Relaxed structures: Im-3m W(110) on Fm-3m MgO(100)

12 cells of W(110) on 10 of MgO(100), with [1-11] along [010]; the film is strained by +2.9% and +0.5% in the plane and −1.1% along its normal. The learned potential PET-MAD placed the film on the substrate, for up to three pairs of terminations. DFT then relaxed up to 6 Å on each side of the interface, with the rest of the substrate held and the rest of the film rigid, and the same atoms of each slab alone.

The interface (Mg90O90W72), relaxed in r2SCAN+rVV10:
252
Lattice="-5.9181 5.9181 0 -8.8772 -5.9181 0 0 0 44.8" pbc="T T F"
O -7.4 -4.439 7.151
Mg -8.88 -2.959 7.167
Mg -5.921 -2.959 7.167
O -10.359 -1.48 7.151
O -7.4 -1.48 7.151
O -4.441 -1.48 7.151
Mg -11.839 0 7.167
Mg -8.88 0 7.167
Mg -5.921 0 7.167
Mg -2.962 0 7.167
Mg -0.003 0 7.167
O -10.359 1.479 7.151
O -7.4 1.479 7.151
O -4.441 1.479 7.151
O -1.482 1.479 7.151
Mg -8.88 2.959 7.167
Mg -5.921 2.959 7.167
Mg -2.962 2.959 7.167
O -7.4 4.438 7.151
O -4.441 4.438 7.151
Mg -7.4 -4.439 9.255
O -8.88 -2.96 9.274
O -5.921 -2.96 9.274
Mg -10.359 -1.48 9.255
Mg -7.4 -1.48 9.255
Mg -4.441 -1.48 9.255
O -11.839 -0.001 9.274
O -8.88 -0.001 9.274
O -5.921 0 9.274
O -2.962 0 9.274
O -0.003 0 9.274
Mg -10.359 1.479 9.255
Mg -7.4 1.479 9.255
Mg -4.441 1.479 9.255
Mg -1.482 1.479 9.255
O -8.88 2.958 9.274
O -5.921 2.958 9.274
O -2.962 2.958 9.274
Mg -7.4 4.439 9.255
Mg -4.441 4.439 9.255
Mg -8.879 -2.959 11.35
Mg -5.92 -2.959 11.35
Mg -11.838 0 11.35
Mg -8.879 0 11.35
Mg -5.92 0 11.35
Mg -2.961 0 11.35
Mg -0.002 0 11.35
Mg -8.879 2.959 11.35
Mg -5.92 2.959 11.35
Mg -2.961 2.959 11.35
O -7.399 -4.439 11.367
O -10.358 -1.48 11.367
O -7.4 -1.48 11.367
O -4.44 -1.48 11.367
O -10.359 1.479 11.367
O -7.4 1.479 11.367
O -4.44 1.479 11.367
O -1.481 1.479 11.367
O -7.4 4.438 11.367
O -4.44 4.438 11.367
Mg -7.398 -4.439 13.45
O -8.877 -2.959 13.45
O -5.918 -2.959 13.45
Mg -10.357 -1.479 13.45
Mg -7.398 -1.479 13.45
Mg -4.439 -1.48 13.45
O -11.836 0 13.45
O -8.877 0 13.45
O -5.918 0 13.45
O -2.959 0 13.45
O 0 0 13.45
Mg -10.357 1.479 13.45
Mg -7.398 1.48 13.45
Mg -4.439 1.48 13.45
Mg -1.479 1.48 13.45
O -8.877 2.959 13.45
O -5.918 2.959 13.45
O -2.959 2.959 13.45
Mg -7.398 4.439 13.45
Mg -4.439 4.439 13.45
O -7.398 -4.439 15.542
Mg -8.877 -2.959 15.542
Mg -5.918 -2.959 15.542
O -10.357 -1.479 15.542
O -7.398 -1.479 15.542
O -4.439 -1.48 15.542
Mg -11.836 0 15.542
Mg -8.877 0 15.542
Mg -5.918 0 15.542
Mg -2.959 0 15.542
Mg 0 0 15.542
O -10.357 1.479 15.542
O -7.398 1.48 15.542
O -4.439 1.48 15.542
O -1.479 1.48 15.542
Mg -8.877 2.959 15.542
Mg -5.918 2.959 15.542
Mg -2.959 2.959 15.542
O -7.398 4.439 15.542
O -4.439 4.439 15.542
Mg -7.398 -4.439 17.634
O -8.877 -2.959 17.634
O -5.918 -2.959 17.634
Mg -10.357 -1.479 17.634
Mg -7.398 -1.479 17.634
Mg -4.439 -1.48 17.634
O -11.836 0 17.634
O -8.877 0 17.634
O -5.918 0 17.634
O -2.959 0 17.634
O 0 0 17.634
Mg -10.357 1.479 17.634
Mg -7.398 1.48 17.634
Mg -4.439 1.48 17.634
Mg -1.48 1.48 17.634
O -8.877 2.959 17.634
O -5.918 2.959 17.634
O -2.959 2.959 17.634
Mg -7.398 4.439 17.634
Mg -4.439 4.439 17.634
O -10.349 -4.429 19.738
Mg -11.837 -2.956 19.734
Mg -8.875 -2.959 19.736
Mg -5.916 -2.958 19.741
O -13.309 -1.474 19.731
O -10.352 -1.477 19.735
O -7.404 -1.483 19.735
O -4.445 -1.484 19.729
Mg -11.839 -0.001 19.741
Mg -8.879 0 19.736
Mg -5.917 -0.003 19.733
Mg -2.957 -0.003 19.733
O -10.362 1.473 19.75
O -7.405 1.47 19.736
O -4.438 1.48 19.729
Mg -8.879 2.961 19.738
Mg -5.92 2.963 19.733
O -7.397 4.439 19.723
Mg -5.916 5.916 19.74
O -7.394 -4.433 19.751
O -11.82 -2.93 21.836
Mg -10.359 -1.484 21.818
Mg -7.393 -1.473 21.82
Mg -4.431 -1.472 21.841
O -14.783 0 21.83
O -5.934 -0.027 21.829
O -2.956 -0.007 21.802
Mg -7.393 1.483 21.833
Mg -4.44 1.479 21.817
Mg -1.486 1.477 21.837
O -8.889 2.959 21.821
O -5.919 2.968 21.802
Mg -7.398 4.437 21.831
Mg -4.445 4.43 21.845
Mg -7.4 -4.438 21.857
O -8.874 -2.921 21.884
O -5.935 -2.941 21.868
O -11.822 -0.02 21.874
O -8.882 -0.039 21.881
Mg -10.355 1.48 21.855
O -4.444 1.479 23.826
O -7.409 -4.436 23.922
Mg -14.774 -0.001 23.949
Mg -2.929 0.011 23.936
O -10.351 1.483 23.916
O -7.386 1.489 23.861
O -1.501 1.472 23.872
Mg -5.95 2.945 23.939
Mg -8.9 2.958 23.945
O -7.397 4.435 23.922
Mg -8.912 -2.993 23.999
Mg -5.93 -2.963 23.981
O -4.41 -1.452 23.957
Mg -11.824 0.006 23.988
Mg -8.84 0.033 23.998
Mg -5.864 0.029 23.959
Mg -3.011 2.928 23.965
O -4.46 4.405 23.98
O -10.367 -1.511 24.216
O -7.364 -1.44 24.205
W -10.415 -1.67 26.525
W -7.256 -1.244 26.535
W -4.08 -0.743 26.73
W -4.699 3.748 26.703
W -8.452 -3.697 26.848
W -5.978 1.26 26.798
W -2.785 1.742 26.796
W -7.905 3.229 26.83
W -5.213 -3.205 26.875
W -0.864 -0.225 26.854
W -12.43 0.286 26.889
W -9.189 0.779 26.853
W -10.079 -3.893 28.903
W -6.866 -3.398 28.927
W -12.024 -1.948 28.9
W -8.824 -1.459 28.891
W -5.626 -0.97 28.902
W -2.432 -0.481 28.933
W -14.013 0.006 28.949
W -10.78 0.483 28.928
W -7.569 0.981 28.903
W -4.386 1.504 28.895
W -9.554 2.995 28.946
W -6.342 3.48 28.928
W -8.46 -3.674 31.129
W -5.246 -3.186 31.133
W -10.421 -1.705 31.128
W -7.23 -1.211 31.127
W -4.031 -0.715 31.132
W -0.821 -0.22 31.135
W -12.401 0.269 31.133
W -9.187 0.757 31.129
W -5.984 1.252 31.126
W -2.787 1.75 31.126
W -7.95 3.221 31.135
W -4.741 3.717 31.132
W -10.057 -3.924 33.334
W -6.851 -3.431 33.334
W -12.029 -1.952 33.334
W -8.824 -1.458 33.334
W -5.618 -0.965 33.334
W -2.413 -0.472 33.334
W -14.002 0.021 33.334
W -10.796 0.514 33.334
W -7.591 1.008 33.334
W -4.385 1.501 33.334
W -9.564 2.98 33.334
W -6.358 3.474 33.334
W -8.451 -3.679 35.538
W -5.245 -3.186 35.538
W -10.424 -1.707 35.538
W -7.218 -1.214 35.538
W -4.012 -0.72 35.538
W -0.807 -0.227 35.538
W -12.396 0.266 35.538
W -9.191 0.759 35.538
W -5.985 1.252 35.538
W -2.779 1.745 35.538
W -7.958 3.225 35.538
W -4.752 3.718 35.538
W -10.047 -3.928 37.658
W -6.842 -3.435 37.658
W -12.02 -1.956 37.658
W -8.815 -1.462 37.658
W -5.609 -0.969 37.658
W -2.403 -0.476 37.658
W -13.993 0.017 37.658
W -10.787 0.51 37.658
W -7.582 1.003 37.658
W -4.376 1.497 37.658
W -9.554 2.976 37.658
W -6.349 3.469 37.658

The strained slab of Im-3m W(110) alone (W72), relaxed in r2SCAN+rVV10:
72
Lattice="-5.9181 5.9181 0 -8.8772 -5.9181 0 0 0 24" pbc="T T F"
W -8.444 -3.676 6.557
W -5.238 -3.183 6.557
W -10.416 -1.703 6.557
W -7.21 -1.21 6.557
W -4.005 -0.717 6.557
W -0.799 -0.224 6.557
W -12.389 0.269 6.557
W -9.183 0.763 6.557
W -5.978 1.256 6.557
W -2.772 1.749 6.557
W -7.95 3.228 6.557
W -4.745 3.721 6.556
W -10.048 -3.924 8.681
W -6.842 -3.431 8.681
W -12.021 -1.951 8.681
W -8.815 -1.458 8.681
W -5.609 -0.965 8.681
W -2.404 -0.472 8.681
W -13.993 0.022 8.681
W -10.788 0.515 8.681
W -7.582 1.008 8.681
W -4.376 1.501 8.681
W -9.555 2.981 8.681
W -6.349 3.474 8.681
W -8.445 -3.677 10.9
W -5.24 -3.184 10.9
W -10.418 -1.705 10.9
W -7.212 -1.211 10.9
W -4.007 -0.718 10.9
W -0.801 -0.225 10.9
W -12.391 0.268 10.9
W -9.185 0.761 10.9
W -5.979 1.254 10.9
W -2.774 1.748 10.9
W -7.952 3.227 10.9
W -4.746 3.72 10.9
W -10.049 -3.923 13.106
W -6.843 -3.43 13.106
W -12.021 -1.951 13.106
W -8.816 -1.458 13.106
W -5.61 -0.964 13.106
W -2.404 -0.471 13.106
W -13.994 0.022 13.106
W -10.788 0.515 13.106
W -7.583 1.008 13.106
W -4.377 1.501 13.106
W -9.555 2.981 13.106
W -6.35 3.474 13.106
W -8.443 -3.679 15.31
W -5.237 -3.186 15.31
W -10.415 -1.706 15.31
W -7.21 -1.213 15.31
W -4.004 -0.72 15.31
W -0.798 -0.226 15.31
W -12.388 0.267 15.31
W -9.182 0.76 15.31
W -5.977 1.253 15.31
W -2.771 1.746 15.31
W -7.95 3.226 15.31
W -4.744 3.719 15.31
W -10.039 -3.928 17.429
W -6.834 -3.434 17.429
W -12.012 -1.955 17.429
W -8.806 -1.462 17.429
W -5.601 -0.969 17.429
W -2.395 -0.475 17.429
W -13.985 0.018 17.429
W -10.779 0.511 17.429
W -7.573 1.004 17.429
W -4.368 1.497 17.429
W -9.546 2.977 17.429
W -6.34 3.47 17.429
